Relaxed surfaces of Hg5SeS4 (P3m1)

Miller indices refer to the conventional cell with roughly a = 4.3 Å, c = 35.0 Å. A slab's termination, or an adsorbate's site, needn't be the most stable one. Unless it was free, the lattice is the bulk crystal's, which may come from another functional.

A (10-10) slab (30 Hg, 24 S and 6 Se atoms), relaxed in r2SCAN+rVV10 with the first 20 atoms held:
60
Lattice="4.202 0 0 0 34.3625 0 0 0 22.6311" pbc="T T F"
Hg 2.101 0.003 10.709
S 2.101 4.192 10.709
Hg 2.101 6.757 10.709
S 2.101 10.949 10.709
Hg 2.101 13.512 10.709
Se 2.101 17.894 10.709
Hg 2.101 20.557 10.709
Se 2.101 24.94 10.709
Hg 2.101 27.608 10.709
S 2.101 31.798 10.709
S 0 0.814 11.922
Hg 0 3.38 11.922
S 0 7.57 11.922
Hg 0 10.134 11.922
S 0 14.33 11.922
Hg 0 16.874 11.922
S 0 21.376 11.922
Hg 0 23.921 11.922
S 0 28.42 11.922
Hg 0 30.988 11.922
Se 0 17.814 6.695
Se 0 24.721 6.703
S 0 4.063 6.956
S 0 10.918 6.961
S 0 31.599 6.973
Hg 0 27.074 7.636
Hg 0 6.367 7.708
Hg 0 13.221 7.733
Hg 0 20.162 7.657
Hg 0 33.905 7.713
Hg 2.101 17.182 8.148
Hg 2.101 3.475 8.222
Hg 2.101 10.292 8.203
Hg 2.101 24.122 8.178
Hg 2.101 31.004 8.24
S 2.101 0.821 8.276
S 2.101 7.635 8.289
S 2.101 14.491 8.322
S 2.101 21.434 8.299
S 2.101 28.351 8.262
S 0 10.962 14.347
Hg 0 0.09 14.403
S 0 4.206 14.35
Hg 0 6.858 14.406
Hg 0 13.62 14.405
Se 0 17.865 14.417
Hg 0 20.636 14.392
Se 0 24.902 14.427
Hg 0 27.667 14.391
S 0 31.801 14.356
Hg 2.101 2.949 14.936
Hg 2.101 9.71 14.937
Hg 2.101 30.538 14.931
Hg 2.101 16.449 15.031
Hg 2.101 23.478 15.029
S 2.101 0.644 15.686
S 2.101 7.405 15.69
S 2.101 14.124 15.704
S 2.101 21.151 15.69
S 2.101 28.23 15.671

A (11-22) slab (50 Hg, 40 S and 10 Se atoms), relaxed in r2SCAN+rVV10 with the first 36 atoms held:
100
Lattice="7.2781 0 0 0 34.6184 0 0 0 24.279" pbc="T T F"
Hg 2.426 2.845 10.421
Hg 3.639 20.15 10.421
S 0 3.651 10.52
S 6.065 20.963 10.52
Hg 0 6.197 10.831
Hg 6.065 23.489 10.829
S 2.426 7.004 10.93
Se 3.639 24.501 10.953
Hg 2.426 9.549 11.241
S 0 10.358 11.34
Hg 3.639 27.149 11.276
S 6.065 27.955 11.375
Hg 0 12.903 11.651
Hg 6.065 30.504 11.687
S 2.426 13.714 11.75
S 3.639 31.308 11.785
Hg 2.426 16.239 12.059
Hg 3.639 33.857 12.097
S 6.065 0.043 12.195
Se 0 17.251 12.183
Hg 6.065 2.59 12.507
Hg 0 19.895 12.506
S 3.639 3.396 12.605
S 2.426 20.708 12.605
Hg 3.639 5.942 12.916
Hg 2.426 23.234 12.914
S 6.065 6.749 13.015
Se 0 24.246 13.038
Hg 6.065 9.294 13.326
S 3.639 10.103 13.425
Hg 0 26.894 13.362
S 2.426 27.7 13.46
Hg 3.639 12.648 13.736
S 6.065 13.459 13.836
Hg 2.426 30.249 13.772
S 0 31.053 13.871
S 0.043 10.694 7.03
S 5.997 28.108 7.013
S 2.248 14.058 7.529
S 3.865 31.528 7.546
Se 6.842 17.935 7.708
Hg 1.399 16.253 7.944
S 6.596 0.646 8.043
Hg 2.147 10.587 8.05
Hg 4.965 33.557 7.995
Hg 7.095 12.831 8.135
Hg 3.904 28.079 8.059
Hg 6.412 30.146 8.172
S 3.464 3.989 8.372
S 2.602 21.277 8.358
Se 7.002 24.47 8.458
Hg 5.396 2.633 8.621
S 6.308 7.056 8.578
Hg 0.528 20.083 8.738
Hg 6.141 9.382 9.241
Hg 1.979 23.525 9.207
Hg 4.145 6.203 9.31
Hg 7.189 26.801 9.393
S 3.964 10.792 9.496
Hg 3.66 13.707 9.52
S 2.085 28.308 9.503
Hg 2.454 31.261 9.537
S 7.265 31.729 9.72
S 6.091 14.27 9.758
Se 3.272 17.497 9.836
S 2.782 0.268 9.919
Hg 5.815 17.144 10.058
Hg 0.423 0.013 10.396
Hg 5.959 15.953 14.242
Se 3.645 17.214 14.178
Hg 0.097 33.589 14.246
S 2.445 34.566 14.205
Hg 2.328 2.629 14.667
S 7.206 3.362 14.684
S 6.134 20.718 14.667
Hg 3.723 20.051 14.757
Hg 2.011 8.785 14.872
Hg 4.007 26.288 14.894
S 2.418 6.38 15.111
Hg 0.628 12.178 15.328
Se 3.525 23.809 15.268
Hg 5.505 29.734 15.315
Hg 0.002 6.089 15.472
S 7.173 9.889 15.539
Hg 6.086 23.533 15.511
Hg 2.017 15.814 15.609
S 6.134 27.401 15.564
Hg 4.052 33.24 15.605
S 2.602 13.407 15.934
Hg 0.03 18.969 15.93
Hg 5.812 1.81 15.996
S 3.472 30.871 16
S 6.209 34.054 16.449
Se 7.048 16.545 16.614
S 2.352 19.847 16.82
S 3.573 2.661 16.87
Hg 4.45 4.853 16.897
S 5.626 6.839 17.026
Hg 1.49 22.033 17.082
Se 0.314 24.123 17.439
